Relaxed crystal structures

CaCu2O2 (I41/amd), relaxed in r2SCAN:
{"group": "I4_1/amd", "origin": 2, "cell": {"a": 5.247, "c": 9.484}, "sites": [["Ca", "4a", 0, 0.75, 0.125], ["Cu", "8d", 0, 0, 0.5], ["O", "8e", 0, 0.25, 0.6359]]}

CuAl5O8 (F-43m), relaxed in r2SCAN:
{"group": "F-43m", "cell": {"a": 8.019}, "sites": [["Cu", "4a", 0, 0, 0], ["Al", "4c", 0.25, 0.25, 0.25], ["Al", "16e", 0.6289, 0.6289, 0.6289], ["O", "16e", 0.3834, 0.3834, 0.3834], ["O", "16e", 0.8593, 0.8593, 0.8593]]}

Ca4NiO6 (R-3c), relaxed in r2SCAN:
{"group": "R-3c", "cell": {"a": 9.093, "c": 11.075}, "sites": [["Ca", "6a", 0, 0, 0.25], ["Ca", "18e", 0.3714, 0, 0.25], ["Ni", "6b", 0, 0, 0], ["O", "36f", 0.1846, 0.0296, 0.0994]]}

CuAlO2 (Pna21), relaxed in r2SCAN:
{"group": "Pna2_1", "cell": {"a": 5.221, "b": 6.382, "c": 5.273}, "sites": [["Al", "4a", 0.0842, 0.1225, 0], ["Cu", "4a", 0.4474, 0.1633, 0.5378], ["O", "4a", 0.4119, 0.1464, 0.9203], ["O", "4a", 0.0454, 0.0897, 0.3293]]}

CuAlO2 (P63/mmc), relaxed in r2SCAN:
{"group": "P6_3/mmc", "cell": {"a": 2.845, "c": 22.59}, "sites": [["Cu", "2a", 0, 0, 0], ["Cu", "2c", "1/3", "2/3", 0.25], ["Al", "4f", "1/3", "2/3", 0.625], ["O", "4e", 0, 0, 0.0824], ["O", "4f", "1/3", "2/3", 0.1676]]}
